Relaxed structures from a DFT study of Fe in place of Ti at the head-to-tail 90° domain wall on (101) in tetragonal PbTiO3

They can include metastable forms and reference structures, such as a clean host or a free molecule. Learned potentials proposed many of the starting structures, and made any amorphous part.

The defect with the wall at one place (FeO156Pb52Ti51, charge -1, net moment 5 μB), relaxed in r2SCAN+rVV10:
260
Lattice="5.7218 7.7498 0 -5.7218 7.7498 0 3.587 -0.0001 37.0891" pbc="T T T"
O -4.199 5.813 0.396
O 1.523 5.813 0.394
O -4.198 9.688 0.395
O 1.523 9.687 0.395
O -1.327 13.562 0.45
O -1.326 1.937 0.45
O -1.327 5.813 0.452
O -1.326 9.688 0.45
O 0.126 3.875 1.817
O 0.126 7.75 1.817
O 5.848 7.75 1.817
O 0.126 11.625 1.817
Ti -0.071 1.938 2.065
Ti -0.071 5.813 2.066
Ti -0.071 9.687 2.065
Ti -0.07 13.562 2.065
Pb 2.686 3.875 2.192
Pb 2.686 7.75 2.192
Pb -3.036 7.75 2.192
Pb 2.686 11.625 2.192
O 1.475 1.938 3.246
O 1.475 5.813 3.246
O 1.475 9.687 3.246
O 1.475 13.563 3.246
O -1.387 5.813 3.264
O 4.335 5.813 3.263
O -1.387 9.688 3.263
O 4.335 9.688 3.263
O 2.791 3.875 4.663
O -2.931 7.75 4.663
O 2.791 7.75 4.663
O 2.791 11.625 4.663
Ti -3.182 5.813 4.928
Ti 2.54 5.813 4.928
Ti -3.182 9.688 4.928
Ti 2.54 9.688 4.928
Pb -0.44 3.875 5.038
Pb 5.282 7.75 5.038
Pb -0.44 7.75 5.038
Pb -0.44 11.625 5.038
O 1.232 1.938 6.107
O -1.62 5.812 6.1
O 1.231 5.813 6.107
O 4.102 5.813 6.1
O -1.62 9.688 6.1
O 1.232 9.687 6.107
O 4.102 9.688 6.1
O 1.232 13.563 6.107
O -0.317 3.875 7.524
O -0.317 7.75 7.524
O 5.405 7.75 7.524
O -0.317 11.625 7.524
Ti -0.573 1.938 7.788
Ti -0.573 5.813 7.788
Ti -0.572 9.688 7.788
Ti -0.572 13.562 7.788
Pb 2.168 3.875 7.908
Pb -3.554 7.75 7.908
Pb 2.168 7.75 7.909
Pb 2.168 11.625 7.908
O 0.995 1.938 8.956
O -1.883 5.813 8.965
O 0.995 5.813 8.956
O 3.839 5.813 8.965
O -1.883 9.688 8.965
O 0.995 9.688 8.956
O 3.839 9.688 8.965
O 0.995 13.563 8.956
O 2.291 3.875 10.382
O -3.431 7.75 10.382
O 2.291 7.75 10.382
O 2.291 11.625 10.382
Ti 2.051 1.938 10.652
Ti 2.051 5.813 10.652
Ti 2.051 9.688 10.652
Ti 2.051 13.563 10.652
Pb -0.934 3.875 10.766
Pb -0.934 7.751 10.766
Pb 4.788 7.75 10.767
Pb -0.934 11.625 10.767
O 0.73 1.938 11.827
O -2.113 5.813 11.812
O 0.73 5.813 11.826
O 3.609 5.813 11.813
O -2.113 9.688 11.813
O 0.73 9.688 11.827
O 3.609 9.688 11.813
O 0.73 13.563 11.827
O -0.797 3.875 13.223
O -0.797 7.75 13.223
O 4.925 7.75 13.224
O -0.797 11.625 13.223
Ti -0.967 5.813 13.51
Ti 4.756 5.813 13.512
Ti -0.967 9.688 13.511
Ti 4.755 9.688 13.511
Pb 1.783 3.876 13.606
Pb -3.938 7.751 13.607
Pb 1.783 7.75 13.606
Pb 1.783 11.625 13.607
O 0.541 1.939 14.639
O 0.541 5.813 14.639
O 0.541 9.687 14.639
O 0.542 13.563 14.639
O -2.333 5.813 14.694
O 3.39 5.813 14.696
O -2.332 9.688 14.695
O 3.389 9.688 14.695
O 1.946 3.876 16.064
O -3.777 7.751 16.063
O 1.946 7.75 16.064
O 1.945 11.625 16.063
Ti 2.13 1.939 16.338
Ti 2.132 5.813 16.339
Ti 2.13 9.687 16.338
Ti 2.13 13.563 16.336
Pb -0.634 3.876 16.479
Pb -0.634 7.751 16.479
Pb 5.087 7.752 16.483
Pb -0.635 11.624 16.483
O 0.598 1.938 17.507
O -2.26 5.813 17.511
O 0.598 5.813 17.505
O 3.461 5.813 17.517
O -2.262 9.688 17.515
O 0.598 9.688 17.507
O 3.46 9.688 17.515
O 0.598 13.563 17.507
O -0.711 3.876 18.92
O -0.711 7.75 18.92
O 5.013 7.752 18.926
O -0.709 11.625 18.926
Ti -0.47 5.813 19.21
Ti 5.253 5.813 19.214
Ti -0.468 9.685 19.216
Ti 5.254 9.691 19.215
Pb 2.503 3.879 19.343
Pb 2.503 7.748 19.343
Pb -3.219 7.758 19.329
Pb 2.503 11.618 19.329
O 0.85 1.941 20.377
O -2.027 5.813 20.359
O 0.849 5.813 20.373
O 3.704 5.813 20.371
O -2.022 9.686 20.371
O 0.85 9.686 20.377
O 3.7 9.69 20.371
O 0.85 13.563 20.377
O 2.415 3.874 21.798
O -3.329 7.754 21.787
O 2.414 7.753 21.799
O 2.392 11.622 21.786
Ti 2.626 13.563 22.049
Ti 2.649 1.938 22.079
Ti 2.654 5.814 22.09
Ti 2.649 9.689 22.079
Pb 5.616 7.765 22.218
Pb -0.106 11.612 22.218
Pb -0.096 3.909 22.256
Pb -0.096 7.719 22.256
O 1.098 1.93 23.247
O -1.79 5.813 23.22
O 1.116 5.813 23.233
O -1.759 9.688 23.247
O 1.098 9.697 23.247
O 3.963 9.689 23.247
O 1.082 13.563 23.234
O 3.968 5.814 23.265
O -0.202 3.845 24.68
O 5.514 7.747 24.671
O -0.201 7.782 24.681
O -0.208 11.63 24.671
Ti 5.78 5.814 24.936
Fe 0.109 5.813 24.989
Ti 0.06 9.686 24.954
Ti 5.781 9.691 24.954
Pb 3.006 3.901 25.081
Pb -2.64 7.72 25.056
Pb 3.006 7.727 25.081
Pb 3.082 11.657 25.056
O 1.368 1.945 26.135
O -1.528 5.813 26.141
O 4.235 5.814 26.125
O -1.507 9.696 26.127
O 1.368 9.682 26.135
O 4.214 9.681 26.127
O 1.364 13.563 26.119
O 1.472 5.813 26.227
O 2.916 3.866 27.563
O -2.826 7.751 27.555
O 2.916 7.761 27.563
O 2.896 11.626 27.555
Ti 3.165 1.929 27.798
Ti 3.141 5.813 27.778
Ti 3.165 9.698 27.798
Ti 3.175 13.563 27.789
Pb 0.437 3.906 27.879
Pb 0.437 7.721 27.879
Pb 6.137 7.745 27.903
Pb 0.415 11.632 27.903
O 1.586 1.94 28.974
O -1.252 5.814 28.992
O 1.598 5.814 29.002
O 4.455 5.814 28.98
O -1.26 9.68 28.994
O 1.586 9.687 28.974
O 4.461 9.697 28.993
O 1.576 13.563 28.968
O 0.272 3.878 30.405
O 0.273 7.748 30.406
O 5.989 7.752 30.393
O 0.267 11.624 30.394
Ti 6.252 5.813 30.634
Ti 0.533 9.682 30.635
Ti 6.255 9.694 30.635
Pb 3.519 3.88 30.739
Ti 0.532 5.813 30.653
Pb 3.519 7.746 30.739
Pb -2.203 7.751 30.748
Pb 3.518 11.624 30.748
O 1.832 1.936 31.832
O -1.047 5.813 31.828
O 1.833 5.813 31.849
O 4.674 5.813 31.82
O -1.045 9.688 31.823
O 1.832 9.69 31.832
O 4.676 9.688 31.823
O 1.83 13.563 31.829
O 3.366 3.875 33.248
O -2.357 7.75 33.247
O 3.365 7.751 33.248
O 3.364 11.625 33.247
Ti 3.615 1.939 33.489
Ti 3.611 5.813 33.49
Ti 3.615 9.687 33.489
Ti 3.613 13.563 33.495
Pb 0.884 3.873 33.594
Pb 0.884 7.752 33.594
Pb 6.604 7.751 33.591
Pb 0.882 11.624 33.591
O 2.043 1.938 34.666
O -0.8 5.813 34.689
O 2.045 5.813 34.67
O 4.922 5.813 34.684
O -0.799 9.688 34.685
O 2.043 9.688 34.666
O 4.922 9.688 34.685
O 2.042 13.563 34.666
O 0.72 3.875 36.076
O 0.72 7.75 36.076
O 6.441 7.75 36.074
O 0.719 11.625 36.074
Ti 0.9 5.813 36.341
Ti 6.622 5.813 36.34
Ti 0.901 9.688 36.34
Ti 6.622 9.687 36.34
Pb 3.883 3.876 36.418
Pb 3.883 7.75 36.418
Pb -1.839 7.751 36.419
Pb 3.883 11.624 36.419

The defect with the wall at one place (FeO156Pb52Ti51, charge -1, net moment 5 μB), relaxed in r2SCAN+rVV10:
260
Lattice="5.7218 7.7498 0 -5.7218 7.7498 0 2.1353 -0.0001 37.0891" pbc="T T T"
O 1.122 1.939 0.374
O -1.726 5.813 0.43
O 1.122 5.813 0.373
O 3.997 5.813 0.427
O -1.726 9.687 0.429
O 1.122 9.687 0.374
O 3.996 9.688 0.429
O 1.121 13.563 0.374
O -0.283 3.876 1.797
O -0.283 7.75 1.797
O 5.44 7.75 1.797
O -0.282 11.624 1.797
Ti -0.466 1.938 2.071
Ti -0.468 5.812 2.072
Ti -0.466 9.686 2.071
Ti -0.466 13.562 2.07
Pb 2.298 3.875 2.211
Pb 2.298 7.75 2.211
Pb -3.424 7.751 2.216
Pb 2.298 11.623 2.216
O 1.066 1.938 3.241
O 1.066 5.812 3.239
O 3.924 5.812 3.244
O -1.796 9.687 3.249
O 1.066 9.687 3.241
O 3.926 9.687 3.249
O 1.066 13.562 3.24
O -1.797 5.812 3.25
O 2.378 3.875 4.653
O 2.378 7.749 4.653
O -3.347 7.751 4.659
O 2.375 11.624 4.659
Ti -3.585 5.812 4.946
Ti 2.138 5.812 4.942
Ti -3.586 9.691 4.948
Ti 2.136 9.684 4.948
Pb -0.835 3.877 5.075
Pb -0.835 7.747 5.075
Pb 4.887 7.757 5.061
Pb -0.835 11.617 5.061
O 0.819 1.94 6.11
O -2.035 5.812 6.103
O 0.82 5.812 6.106
O 3.696 5.812 6.091
O -2.032 9.689 6.103
O 0.818 9.684 6.11
O 3.69 9.685 6.103
O 0.818 13.562 6.11
O -0.745 3.872 7.53
O -0.744 7.752 7.53
O 5.001 7.753 7.517
O -0.721 11.621 7.518
Ti -0.976 1.937 7.811
Ti -0.982 5.812 7.821
Ti -0.976 9.687 7.811
Ti -0.952 13.562 7.78
Pb -3.943 7.764 7.948
Pb 1.779 11.61 7.949
Pb 1.769 3.908 7.987
Pb 1.769 7.717 7.987
O 0.575 1.929 8.978
O -2.296 5.812 8.996
O 0.556 5.812 8.964
O 3.463 5.813 8.95
O -2.29 9.688 8.979
O 0.575 9.695 8.978
O 3.431 9.686 8.978
O 0.59 13.563 8.965
O 1.879 3.845 10.41
O -3.838 7.747 10.401
O 1.877 7.78 10.411
O 1.883 11.629 10.401
Ti 1.618 1.941 10.683
Fe 1.568 5.813 10.719
Ti 1.618 9.685 10.684
Ti 1.619 13.563 10.666
Pb -1.327 3.901 10.811
Pb -1.328 7.727 10.811
Pb 4.317 7.719 10.786
Pb -1.404 11.657 10.785
O 0.315 13.563 11.85
O 0.311 1.946 11.866
O -2.557 5.813 11.855
O 3.206 5.813 11.871
O -2.536 9.681 11.856
O 0.311 9.681 11.866
O 3.185 9.694 11.856
O 0.205 5.81 11.957
O -1.238 3.865 13.293
O -1.236 7.761 13.292
O 4.505 7.75 13.285
O -1.217 11.626 13.285
Ti -1.462 5.814 13.507
Ti 4.226 5.813 13.52
Ti -1.485 9.699 13.527
Ti 4.236 9.678 13.528
Pb 1.242 3.906 13.608
Pb -4.458 7.745 13.633
Pb 1.242 7.723 13.61
Pb 1.264 11.633 13.633
O 0.092 1.94 14.704
O -2.776 5.814 14.71
O 0.081 5.813 14.731
O 2.932 5.813 14.723
O -2.782 9.696 14.723
O 0.093 9.686 14.704
O 2.939 9.679 14.723
O 0.103 13.563 14.698
O 1.405 3.879 16.136
O 1.405 7.748 16.136
O -4.312 7.752 16.124
O 1.41 11.625 16.124
Ti 1.143 1.945 16.366
Ti 1.144 5.814 16.384
Ti 1.143 9.683 16.366
Ti 1.146 13.564 16.366
Pb -1.843 3.882 16.47
Pb -1.843 7.747 16.47
Pb 3.88 7.753 16.479
Pb -1.843 11.625 16.479
O -0.156 1.937 17.562
O -2.999 5.814 17.551
O -0.157 5.814 17.578
O 2.722 5.814 17.559
O -3.001 9.689 17.554
O -0.155 9.691 17.562
O 2.721 9.688 17.553
O -0.154 13.564 17.561
O -1.692 3.876 18.979
O -1.692 7.751 18.979
O 4.031 7.751 18.98
O -1.691 11.626 18.979
Ti -1.939 5.814 19.223
Ti 3.781 5.814 19.227
Ti -1.942 9.687 19.221
Ti 3.78 9.69 19.222
Pb 0.788 3.875 19.327
Pb 0.788 7.753 19.327
Pb 6.512 7.752 19.324
Pb 0.79 11.625 19.324
O 2.471 1.938 20.418
O -0.373 5.813 20.403
O 2.472 5.814 20.421
O 5.351 5.814 20.399
O -0.372 9.689 20.399
O 2.471 9.689 20.418
O 5.35 9.689 20.399
O 2.472 13.564 20.416
O 0.95 3.876 21.81
O 0.949 7.751 21.809
O 6.671 7.751 21.808
O 0.95 11.626 21.808
Ti 0.768 1.938 22.074
Ti 0.769 5.814 22.075
Ti 0.768 9.689 22.074
Ti 0.769 13.564 22.074
Pb 3.508 3.875 22.152
Pb -2.214 7.751 22.151
Pb 3.508 7.752 22.152
Pb 3.508 11.627 22.151
O 2.28 1.938 23.217
O 2.28 5.814 23.219
O 2.28 9.689 23.217
O 2.28 13.563 23.217
O -0.592 5.814 23.275
O 5.13 5.814 23.273
O -0.593 9.689 23.273
O 5.129 9.688 23.273
O 3.676 3.876 24.641
O -2.045 7.751 24.641
O 3.676 7.751 24.641
O 3.677 11.626 24.641
Ti -1.846 5.814 24.889
Ti 3.875 5.813 24.889
Ti -1.846 9.688 24.889
Ti 3.875 9.689 24.889
Pb 1.121 3.876 25.016
Pb 1.121 7.751 25.016
Pb 6.842 7.751 25.016
Pb 1.121 11.626 25.016
O 2.329 1.938 26.07
O -0.532 5.813 26.088
O 2.329 5.813 26.07
O 5.19 5.813 26.087
O -0.532 9.688 26.087
O 2.329 9.688 26.07
O 5.19 9.688 26.087
O 2.329 13.563 26.07
O 1.012 3.876 27.488
O 1.012 7.751 27.488
O 6.734 7.751 27.487
O 1.012 11.626 27.488
Ti 1.264 1.938 27.752
Ti 1.264 5.813 27.752
Ti 1.263 9.688 27.752
Ti 1.263 13.563 27.752
Pb 4.244 3.876 27.863
Pb -1.478 7.751 27.863
Pb 4.244 7.751 27.863
Pb 4.244 11.626 27.863
O 2.572 1.938 28.932
O -0.299 5.813 28.925
O 2.572 5.813 28.932
O 5.423 5.813 28.925
O -0.299 9.688 28.925
O 2.571 9.688 28.932
O 5.423 9.688 28.925
O 2.571 13.563 28.932
O 4.12 3.876 30.349
O -1.602 7.751 30.349
O 4.119 7.751 30.349
O 4.119 11.626 30.349
Ti -1.347 5.813 30.612
Ti 4.375 5.813 30.612
Ti -1.347 9.688 30.612
Ti 4.375 9.688 30.612
Pb 1.634 3.876 30.733
Pb 1.634 7.751 30.733
Pb 7.356 7.751 30.733
Pb 1.634 11.626 30.733
O 2.807 1.938 31.781
O -0.037 5.813 31.79
O 2.807 5.813 31.781
O 5.685 5.813 31.789
O -0.037 9.688 31.79
O 2.807 9.688 31.781
O 5.685 9.688 31.79
O 2.807 13.563 31.781
O 1.511 3.876 33.206
O 1.51 7.75 33.206
O 7.232 7.751 33.206
O 1.51 11.625 33.206
Ti 1.75 1.938 33.476
Ti 1.749 5.813 33.476
Ti 1.75 9.688 33.476
Ti 1.75 13.563 33.476
Pb 4.734 3.875 33.59
Pb -0.988 7.75 33.591
Pb 4.734 7.751 33.59
Pb 4.734 11.625 33.591
O 0.192 5.813 34.637
O 5.913 5.813 34.636
O 0.192 9.688 34.637
O 5.914 9.688 34.637
O 3.071 1.938 34.651
O 3.071 5.813 34.651
O 3.071 9.688 34.651
O 3.071 13.563 34.651
O 4.596 3.875 36.047
O -1.125 7.75 36.047
O 4.597 7.75 36.047
O 4.596 11.625 36.047
Ti -0.958 5.813 36.335
Ti 4.764 5.813 36.333
Ti -0.958 9.687 36.334
Ti 4.764 9.688 36.334
Pb 2.013 3.875 36.43
Pb 2.012 7.75 36.43
Pb 7.734 7.75 36.43
Pb 2.012 11.625 36.43

The defect with the wall at one place (FeO156Pb52Ti51, charge -1, net moment 5 μB), relaxed in r2SCAN+rVV10:
260
Lattice="5.7218 7.7498 0 -5.7218 7.7498 0 3.3436 -0.0001 37.0891" pbc="T T T"
O -1.309 1.938 0.438
O -4.183 5.813 0.382
O -1.309 5.813 0.437
O 1.539 5.813 0.382
O -4.183 9.687 0.382
O -1.309 9.688 0.437
O 1.539 9.688 0.382
O -1.309 13.563 0.438
O 0.14 3.875 1.805
O 0.14 7.75 1.805
O 5.862 7.75 1.805
O 0.14 11.625 1.805
Ti -0.053 1.938 2.066
Ti -0.052 5.813 2.066
Ti -0.052 9.688 2.066
Ti -0.053 13.563 2.066
Pb 2.707 3.875 2.199
Pb -3.015 7.75 2.199
Pb 2.707 7.75 2.199
Pb 2.707 11.625 2.199
O 1.489 1.938 3.239
O 1.489 5.813 3.239
O 1.489 9.688 3.239
O 1.489 13.563 3.239
O -1.374 5.813 3.254
O 4.348 5.813 3.254
O -1.374 9.688 3.254
O 4.348 9.687 3.254
O 2.802 3.875 4.657
O -2.92 7.75 4.657
O 2.802 7.75 4.657
O 2.802 11.625 4.657
Ti -3.166 5.813 4.933
Ti 2.556 5.813 4.933
Ti -3.166 9.688 4.933
Ti 2.556 9.688 4.933
Pb -0.422 3.876 5.053
Pb -0.422 7.75 5.053
Pb 5.3 7.75 5.052
Pb -0.421 11.625 5.052
O 1.243 1.938 6.103
O -1.609 5.813 6.1
O 1.243 5.813 6.103
O 4.113 5.813 6.1
O -1.609 9.688 6.1
O 1.243 9.688 6.103
O 4.113 9.688 6.1
O 1.243 13.562 6.103
O -0.308 3.875 7.523
O -0.308 7.75 7.523
O 5.414 7.75 7.523
O -0.308 11.625 7.523
Ti -0.558 1.938 7.799
Ti -0.558 5.813 7.799
Ti -0.558 9.688 7.799
Ti -0.558 13.563 7.798
Pb 2.186 3.875 7.927
Pb -3.536 7.75 7.926
Pb 2.186 7.75 7.927
Pb 2.186 11.625 7.927
O 1.005 1.938 8.959
O -1.871 5.813 8.97
O 1.006 5.813 8.958
O 3.851 5.813 8.969
O -1.87 9.688 8.97
O 1.006 9.688 8.959
O 3.851 9.688 8.97
O 1.006 13.563 8.959
O 2.298 3.875 10.386
O -3.423 7.75 10.386
O 2.298 7.75 10.385
O 2.3 11.625 10.386
Ti 2.058 1.938 10.666
Ti 2.056 5.813 10.666
Ti 2.058 9.688 10.666
Ti 2.057 13.563 10.666
Pb -0.924 3.873 10.797
Pb 4.798 7.75 10.797
Pb -0.924 7.753 10.798
Pb -0.924 11.626 10.797
O 0.734 1.937 11.829
O -2.11 5.813 11.829
O 0.732 5.813 11.827
O 3.612 5.813 11.828
O -2.111 9.689 11.83
O 0.734 9.689 11.829
O 3.611 9.687 11.83
O 0.734 13.563 11.828
O -0.808 3.874 13.248
O 4.913 7.75 13.245
O -0.808 7.753 13.248
O -0.809 11.627 13.245
Ti -1.018 5.813 13.537
Ti 4.702 5.813 13.542
Ti -1.019 9.691 13.546
Ti 4.703 9.684 13.546
Pb 1.726 3.869 13.639
Pb -3.997 7.751 13.646
Pb 1.726 7.756 13.639
Pb 1.724 11.624 13.646
O 0.523 1.936 14.671
O -2.351 5.814 14.717
O 0.526 5.814 14.663
O 3.361 5.814 14.711
O -2.358 9.688 14.718
O 0.523 9.692 14.671
O 3.364 9.689 14.718
O 0.524 13.563 14.672
O 1.871 3.874 16.077
O -3.834 7.753 16.082
O 1.87 7.754 16.076
O 1.888 11.624 16.083
Ti 1.862 5.813 16.348
Ti 1.883 1.943 16.371
Ti 1.882 9.683 16.371
Ti 1.887 13.563 16.368
Pb -1.006 3.86 16.507
Pb 4.744 7.715 16.542
Pb -1.006 7.763 16.507
Pb -0.977 11.659 16.542
O 0.439 1.946 17.548
O -2.416 5.814 17.53
O 0.428 5.814 17.538
O 3.277 5.814 17.497
O -2.42 9.686 17.52
O 0.439 9.682 17.548
O 3.302 9.691 17.519
O 0.454 13.563 17.532
O -0.942 3.88 18.936
O -0.941 7.747 18.936
O 4.781 7.782 18.945
O -0.941 11.595 18.945
Ti -0.704 5.813 19.208
Ti -0.706 9.689 19.226
Ti 5.016 9.687 19.225
Pb 2.31 3.905 19.331
Fe 5.062 5.813 19.253
Pb 2.31 7.72 19.331
Pb -3.496 7.72 19.352
Pb 2.227 11.654 19.352
O 0.607 1.931 20.41
O -2.236 5.814 20.397
O 0.604 5.814 20.397
O 3.438 5.814 20.415
O -2.257 9.681 20.401
O 0.607 9.696 20.41
O 3.465 9.696 20.401
O 0.716 13.564 20.488
O 2.143 3.875 21.826
O -3.56 7.76 21.831
O 2.143 7.752 21.826
O 2.162 11.617 21.831
Ti 2.411 1.947 22.071
Ti 2.422 5.813 22.063
Ti 2.412 9.68 22.072
Ti 2.389 13.563 22.052
Pb -0.339 3.882 22.177
Pb -0.339 7.745 22.177
Pb 5.403 7.722 22.154
Pb -0.319 11.653 22.155
O 0.837 1.936 23.248
O 0.827 5.814 23.243
O 0.837 9.692 23.248
O -2.018 5.814 23.251
O 3.718 5.814 23.265
O -2.012 9.696 23.265
O 3.71 9.681 23.265
O 0.848 13.563 23.272
O -0.48 3.875 24.668
O 5.247 7.748 24.679
O -0.479 7.752 24.668
O -0.475 11.629 24.679
Ti -0.213 5.814 24.909
Ti 5.51 5.813 24.927
Ti -0.211 9.694 24.91
Ti 5.511 9.682 24.91
Pb 2.771 3.875 25.027
Pb -2.95 7.746 25.019
Pb 2.771 7.751 25.027
Pb 2.772 11.63 25.02
O 1.085 1.94 26.107
O -1.79 5.814 26.093
O 1.084 5.814 26.105
O 3.933 5.814 26.102
O -1.788 9.689 26.096
O 1.085 9.687 26.108
O 3.934 9.688 26.096
O 1.086 13.563 26.123
O 2.628 3.876 27.523
O -3.093 7.751 27.523
O 2.628 7.751 27.524
O 2.629 11.625 27.523
Ti 2.895 1.937 27.766
Ti 2.893 5.813 27.771
Ti 2.895 9.689 27.766
Ti 2.892 13.563 27.767
Pb 0.153 3.875 27.877
Pb 0.153 7.751 27.877
Pb 5.876 7.752 27.88
Pb 0.155 11.624 27.881
O 1.319 1.939 28.946
O 1.318 5.813 28.946
O 1.319 9.688 28.946
O -1.528 5.813 28.957
O 4.194 5.813 28.962
O -1.527 9.688 28.958
O 4.194 9.688 28.958
O 1.32 13.563 28.95
O 0.017 3.876 30.373
O 0.018 7.75 30.373
O 5.74 7.751 30.375
O 0.018 11.625 30.375
Ti 0.279 5.813 30.623
Ti 6.002 5.813 30.625
Ti 0.28 9.688 30.623
Ti 6.002 9.689 30.623
Pb 3.263 3.875 30.736
Pb -2.459 7.75 30.735
Pb 3.263 7.751 30.736
Pb 3.263 11.626 30.735
O 1.586 1.939 31.808
O -1.293 5.813 31.799
O 1.586 5.813 31.808
O 4.429 5.813 31.801
O -1.292 9.687 31.8
O 1.586 9.687 31.809
O 4.429 9.688 31.8
O 1.586 13.563 31.81
O 3.13 3.875 33.225
O -2.593 7.75 33.225
O 3.129 7.75 33.225
O 3.129 11.625 33.225
Ti 3.375 1.938 33.481
Ti 3.375 5.813 33.481
Ti 3.375 9.688 33.481
Ti 3.375 13.563 33.481
Pb 0.641 3.875 33.589
Pb 0.641 7.75 33.589
Pb 6.363 7.75 33.589
Pb 0.641 11.625 33.589
O 1.811 1.938 34.65
O 1.811 5.813 34.649
O 1.811 9.688 34.649
O 1.811 13.563 34.65
O -1.031 5.813 34.666
O 4.691 5.813 34.666
O -1.031 9.687 34.666
O 4.691 9.688 34.666
O 0.495 3.875 36.059
O 0.495 7.75 36.059
O 6.216 7.75 36.059
O 0.494 11.625 36.059
Ti 0.67 5.813 36.335
Ti 6.392 5.813 36.335
Ti 0.67 9.688 36.335
Ti 6.392 9.688 36.335
Pb 3.647 3.875 36.421
Pb -2.075 7.75 36.421
Pb 3.647 7.75 36.421
Pb 3.647 11.625 36.421
